Relaxed structures from a DFT study of these cases:
- Ir on Co's site in CoSi (P213)
- Ir on Si's site in CoSi (P213)

They can include metastable forms and reference structures, such as a clean host or a free molecule. Learned potentials proposed many of the starting structures, and made any amorphous part.

A periodic cell (Co107IrSi108), relaxed in r2SCAN:
216
Lattice="13.1487 0 0 0 13.1487 0 0 0 13.1487" pbc="T T T"
Ir 0.626 0.626 0.626
Co 5.033 0.635 0.638
Co 9.395 0.639 0.64
Co 0.638 5.033 0.635
Co 5.025 5.025 0.639
Co 9.402 5.024 0.638
Co 0.64 9.395 0.639
Co 5.025 9.402 0.638
Co 9.401 9.4 0.638
Si 1.541 2.94 0.684
Si 5.894 2.88 0.685
Si 10.265 2.885 0.683
Si 1.508 7.259 0.686
Si 5.892 7.26 0.685
Si 10.27 7.258 0.685
Si 1.539 11.564 0.723
Si 5.894 11.639 0.686
Si 10.266 11.638 0.687
Si 2.94 0.684 1.541
Si 7.259 0.686 1.508
Si 11.564 0.723 1.539
Si 2.884 5.079 1.512
Si 7.261 5.07 1.506
Si 11.639 5.072 1.507
Si 2.89 9.436 1.511
Si 7.26 9.449 1.507
Si 11.637 9.442 1.505
Co 3.755 2.841 1.557
Co 8.126 2.832 1.554
Co 12.496 2.862 1.567
Co 3.749 7.214 1.554
Co 8.127 7.212 1.554
Co 12.509 7.212 1.555
Co 3.755 11.588 1.56
Co 8.126 11.593 1.554
Co 12.488 11.566 1.568
Co 5.939 3.747 2.832
Co 10.312 3.748 2.835
Co 1.557 3.755 2.841
Co 1.554 8.126 2.832
Co 5.937 8.126 2.831
Co 10.316 8.125 2.831
Co 5.939 12.51 2.833
Co 10.31 12.506 2.841
Si 0.684 1.541 2.94
Si 5.079 1.512 2.884
Si 9.436 1.511 2.89
Si 0.685 5.894 2.88
Si 5.071 5.89 2.879
Si 9.45 5.89 2.878
Si 0.683 10.265 2.885
Si 5.073 10.268 2.881
Si 9.449 10.268 2.878
Co 1.567 12.496 2.862
Co 7.214 1.554 3.749
Si 3.702 3.702 3.702
Si 8.08 3.701 3.7
Si 12.457 3.709 3.706
Co 2.832 5.939 3.747
Co 7.213 5.937 3.746
Co 11.593 5.938 3.747
Si 3.7 8.08 3.701
Si 8.08 8.079 3.698
Si 12.461 8.08 3.699
Co 2.835 10.312 3.748
Co 7.213 10.317 3.746
Co 11.59 10.313 3.75
Si 3.706 12.457 3.709
Si 8.079 12.461 3.701
Si 12.459 12.459 3.703
Co 2.841 1.557 3.755
Co 11.588 1.56 3.755
Co 0.635 0.638 5.033
Co 5.025 0.639 5.025
Co 9.402 0.638 5.025
Co 0.639 5.025 5.025
Co 5.024 5.024 5.024
Co 9.403 5.024 5.024
Co 0.638 9.402 5.024
Co 5.024 9.403 5.024
Co 9.402 9.402 5.023
Si 1.512 2.884 5.079
Si 5.89 2.879 5.071
Si 10.268 2.881 5.073
Si 1.506 7.261 5.07
Si 5.89 7.26 5.07
Si 10.27 7.26 5.069
Si 1.507 11.639 5.072
Si 5.891 11.641 5.071
Si 10.27 11.64 5.072
Si 2.88 0.685 5.894
Si 7.26 0.685 5.892
Si 11.639 0.686 5.894
Co 3.747 2.832 5.939
Co 8.126 2.831 5.937
Co 12.51 2.833 5.939
Si 2.879 5.071 5.89
Si 7.26 5.07 5.89
Si 11.641 5.071 5.891
Co 3.746 7.213 5.937
Co 8.127 7.213 5.936
Co 12.51 7.213 5.936
Si 2.878 9.45 5.89
Si 11.642 9.45 5.89
Si 7.26 9.45 5.89
Co 3.747 11.593 5.938
Co 8.126 11.594 5.937
Co 12.509 11.595 5.938
Co 1.554 3.749 7.214
Co 5.937 3.746 7.213
Co 10.317 3.746 7.213
Co 1.554 8.127 7.212
Co 5.936 8.127 7.213
Co 10.318 8.127 7.212
Co 1.555 12.509 7.212
Co 5.936 12.51 7.213
Co 10.315 12.509 7.212
Si 0.686 1.508 7.259
Si 5.07 1.506 7.261
Si 9.449 1.507 7.26
Si 0.685 5.892 7.26
Si 5.07 5.89 7.26
Si 9.45 5.89 7.26
Si 0.685 10.27 7.258
Si 5.069 10.27 7.26
Si 9.449 10.269 7.258
Co 2.832 1.554 8.126
Co 7.212 1.554 8.127
Co 11.593 1.554 8.126
Si 3.701 3.7 8.08
Si 8.079 3.698 8.08
Si 12.461 3.701 8.079
Co 2.831 5.937 8.126
Co 7.213 5.936 8.127
Co 11.594 5.937 8.126
Si 3.698 8.08 8.079
Si 8.079 8.079 8.079
Si 12.463 8.079 8.078
Co 2.831 10.316 8.125
Co 7.212 10.318 8.127
Co 11.593 10.315 8.124
Si 3.699 12.461 8.08
Si 8.078 12.463 8.079
Si 12.46 12.463 8.076
Co 0.639 0.64 9.395
Co 5.024 0.638 9.402
Co 9.4 0.638 9.401
Si 1.511 2.89 9.436
Si 5.89 2.878 9.45
Si 10.268 2.878 9.449
Co 0.638 5.025 9.402
Co 5.024 5.024 9.403
Co 9.402 5.023 9.402
Si 1.507 7.26 9.449
Si 10.269 7.258 9.449
Co 0.638 9.401 9.4
Co 5.023 9.402 9.402
Co 9.401 9.401 9.401
Si 1.505 11.637 9.442
Si 5.89 11.642 9.45
Si 10.264 11.639 9.441
Si 5.89 7.26 9.45
Si 2.885 0.683 10.265
Si 7.258 0.685 10.27
Si 11.638 0.687 10.266
Co 3.748 2.835 10.312
Co 8.125 2.831 10.316
Co 12.506 2.841 10.31
Si 2.881 5.073 10.268
Si 7.26 5.069 10.27
Si 11.64 5.072 10.27
Co 3.746 7.213 10.317
Co 8.127 7.212 10.318
Co 12.509 7.212 10.315
Si 2.878 9.449 10.268
Si 7.258 9.449 10.269
Si 11.639 9.441 10.264
Co 3.75 11.59 10.313
Co 8.124 11.593 10.315
Co 12.503 11.583 10.297
Si 0.723 1.539 11.564
Si 5.072 1.507 11.639
Si 9.442 1.505 11.637
Co 5.938 3.747 11.593
Co 10.313 3.75 11.59
Co 1.56 3.755 11.588
Si 0.686 5.894 11.639
Si 5.071 5.891 11.641
Si 9.45 5.89 11.642
Co 1.554 8.126 11.593
Co 5.937 8.126 11.594
Co 10.315 8.124 11.593
Si 0.687 10.266 11.638
Si 5.072 10.27 11.64
Si 9.441 10.264 11.639
Co 1.568 12.488 11.566
Co 5.938 12.509 11.595
Co 10.297 12.503 11.583
Si 12.406 12.406 12.406
Co 2.862 1.567 12.496
Co 7.212 1.555 12.509
Co 11.566 1.568 12.488
Si 3.709 3.706 12.457
Si 8.08 3.699 12.461
Si 12.459 3.703 12.459
Co 2.833 5.939 12.51
Co 7.213 5.936 12.51
Co 11.595 5.938 12.509
Si 3.701 8.079 12.461
Si 8.079 8.078 12.463
Si 12.463 8.076 12.46
Co 2.841 10.31 12.506
Co 7.212 10.315 12.509
Co 11.583 10.297 12.503
Si 3.703 12.459 12.459
Si 8.076 12.46 12.463

A periodic cell (Co108IrSi107, net moment 2.3 μB), relaxed in r2SCAN:
216
Lattice="13.1487 0 0 0 13.1487 0 0 0 13.1487" pbc="T T T"
Co 0.614 0.614 0.614
Co 5.013 0.632 0.622
Co 9.39 0.638 0.633
Si 1.475 2.858 0.645
Co 0.622 5.013 0.632
Co 5.023 5.008 0.635
Co 9.406 5.023 0.632
Co 0.633 9.39 0.638
Co 5.019 9.393 0.643
Co 9.401 9.407 0.639
Si 5.886 2.86 0.665
Si 10.268 2.878 0.675
Si 1.507 7.239 0.691
Si 5.888 7.249 0.7
Si 10.273 7.263 0.683
Si 1.495 11.625 0.674
Si 5.885 11.646 0.693
Si 10.262 11.641 0.684
Co 3.694 2.769 1.399
Si 2.858 0.645 1.475
Si 7.239 0.691 1.507
Si 11.625 0.674 1.495
Co 12.481 2.813 1.521
Si 7.281 5.105 1.493
Si 11.635 5.067 1.5
Si 2.881 9.447 1.505
Si 7.256 9.454 1.512
Si 11.639 9.451 1.505
Co 3.742 11.58 1.546
Co 12.501 11.589 1.548
Co 8.141 2.808 1.555
Si 2.899 5.002 1.591
Co 3.756 7.187 1.579
Co 8.135 7.23 1.554
Co 12.502 7.216 1.551
Co 8.119 11.6 1.558
Co 1.399 3.694 2.769
Co 10.316 3.749 2.827
Co 6.08 3.751 2.753
Co 1.555 8.141 2.808
Co 5.935 8.128 2.829
Co 10.318 8.136 2.828
Co 1.521 12.481 2.813
Co 5.918 12.541 2.835
Co 10.307 12.511 2.828
Si 0.645 1.475 2.858
Si 9.447 1.505 2.881
Si 5.002 1.591 2.899
Si 5.029 5.795 2.933
Si 0.665 5.886 2.86
Si 9.453 5.895 2.879
Si 0.675 10.268 2.878
Si 5.072 10.276 2.878
Si 9.444 10.277 2.878
Co 2.769 1.399 3.694
Co 11.58 1.546 3.742
Ir 3.719 3.719 3.719
Si 8.11 3.703 3.714
Si 12.444 3.69 3.694
Co 11.59 5.943 3.743
Co 7.236 5.957 3.741
Si 3.714 8.11 3.703
Si 8.08 8.09 3.701
Si 12.458 8.083 3.698
Co 2.827 10.316 3.749
Co 7.209 10.327 3.747
Co 11.586 10.319 3.746
Si 3.694 12.444 3.69
Si 8.063 12.475 3.699
Si 12.448 12.458 3.696
Co 7.187 1.579 3.756
Co 2.753 6.08 3.751
Co 0.632 0.622 5.013
Co 5.008 0.635 5.023
Co 9.393 0.643 5.019
Si 1.591 2.899 5.002
Si 5.795 2.933 5.029
Co 0.635 5.023 5.008
Co 9.417 5.03 5.032
Co 0.632 9.406 5.023
Co 5.032 9.417 5.03
Co 9.405 9.413 5.022
Si 10.276 2.878 5.072
Si 1.493 7.281 5.105
Si 5.916 7.289 5.091
Si 10.278 7.27 5.07
Si 1.5 11.635 5.067
Si 10.266 11.648 5.068
Si 5.887 11.652 5.069
Co 5.16 5.16 5.16
Si 2.933 5.029 5.795
Si 2.86 0.665 5.886
Si 7.249 0.7 5.888
Si 11.646 0.693 5.885
Co 8.128 2.829 5.935
Co 12.541 2.835 5.918
Si 7.289 5.091 5.916
Si 11.652 5.069 5.887
Co 8.154 7.235 5.949
Co 12.506 7.217 5.942
Si 2.879 9.453 5.895
Si 7.266 9.463 5.895
Si 11.64 9.457 5.891
Co 3.743 11.59 5.943
Co 8.126 11.605 5.939
Co 12.506 11.595 5.937
Co 3.741 7.236 5.957
Co 3.751 2.753 6.08
Si 0.691 1.507 7.239
Co 5.957 3.741 7.236
Co 10.327 3.747 7.209
Co 1.579 3.756 7.187
Si 0.7 5.888 7.249
Co 1.554 8.135 7.23
Co 10.327 8.137 7.22
Co 5.949 8.154 7.235
Co 1.551 12.502 7.216
Co 5.942 12.506 7.217
Co 10.321 12.517 7.209
Si 5.105 1.493 7.281
Si 9.454 1.512 7.256
Si 5.091 5.916 7.289
Si 9.463 5.895 7.266
Si 0.683 10.273 7.263
Si 5.07 10.278 7.27
Si 9.453 10.278 7.262
Co 2.808 1.555 8.141
Co 7.23 1.554 8.135
Co 11.6 1.558 8.119
Si 3.703 3.714 8.11
Si 8.09 3.701 8.08
Si 12.475 3.699 8.063
Co 2.829 5.935 8.128
Co 11.605 5.939 8.126
Si 3.701 8.08 8.09
Si 8.09 8.09 8.09
Si 12.466 8.08 8.086
Co 2.828 10.318 8.136
Co 7.22 10.327 8.137
Co 11.595 10.321 8.13
Si 3.698 12.458 8.083
Si 8.086 12.466 8.08
Si 12.46 12.465 8.075
Co 7.235 5.949 8.154
Co 0.638 0.633 9.39
Co 5.023 0.632 9.406
Co 9.407 0.639 9.401
Si 1.505 2.881 9.447
Si 10.277 2.878 9.444
Co 0.643 5.019 9.393
Co 5.03 5.032 9.417
Co 9.413 5.022 9.405
Co 0.639 9.401 9.407
Co 5.022 9.405 9.413
Co 9.409 9.409 9.409
Si 5.895 2.879 9.453
Si 1.512 7.256 9.454
Si 5.895 7.266 9.463
Si 10.278 7.262 9.453
Si 1.505 11.639 9.451
Si 5.891 11.64 9.457
Si 10.272 11.645 9.45
Si 2.878 0.675 10.268
Si 7.263 0.683 10.273
Si 11.641 0.684 10.262
Co 3.749 2.827 10.316
Co 8.136 2.828 10.318
Co 12.511 2.828 10.307
Si 2.878 5.072 10.276
Si 7.27 5.07 10.278
Si 11.648 5.068 10.266
Co 3.747 7.209 10.327
Co 8.137 7.22 10.327
Co 12.517 7.209 10.321
Si 2.878 9.444 10.277
Si 7.262 9.453 10.278
Si 11.645 9.45 10.272
Co 3.746 11.586 10.319
Co 8.13 11.595 10.321
Co 12.51 11.594 10.314
Si 0.674 1.495 11.625
Si 5.067 1.5 11.635
Si 9.451 1.505 11.639
Co 1.546 3.742 11.58
Co 5.943 3.743 11.59
Co 10.319 3.746 11.586
Si 0.693 5.885 11.646
Si 9.457 5.891 11.64
Co 1.558 8.119 11.6
Co 5.939 8.126 11.605
Co 10.321 8.13 11.595
Si 0.684 10.262 11.641
Si 5.068 10.266 11.648
Si 9.45 10.272 11.645
Co 1.548 12.501 11.589
Co 5.937 12.506 11.595
Co 10.314 12.51 11.594
Si 5.069 5.887 11.652
Si 3.69 3.694 12.444
Si 12.458 3.696 12.448
Co 2.813 1.521 12.481
Co 11.589 1.548 12.501
Co 7.216 1.551 12.502
Si 8.083 3.698 12.458
Co 2.835 5.918 12.541
Co 7.217 5.942 12.506
Co 11.595 5.937 12.506
Si 3.699 8.063 12.475
Si 8.08 8.086 12.466
Si 12.465 8.075 12.46
Co 2.828 10.307 12.511
Co 7.209 10.321 12.517
Co 11.594 10.314 12.51
Si 3.696 12.448 12.458
Si 8.075 12.46 12.465
Si 12.452 12.452 12.452
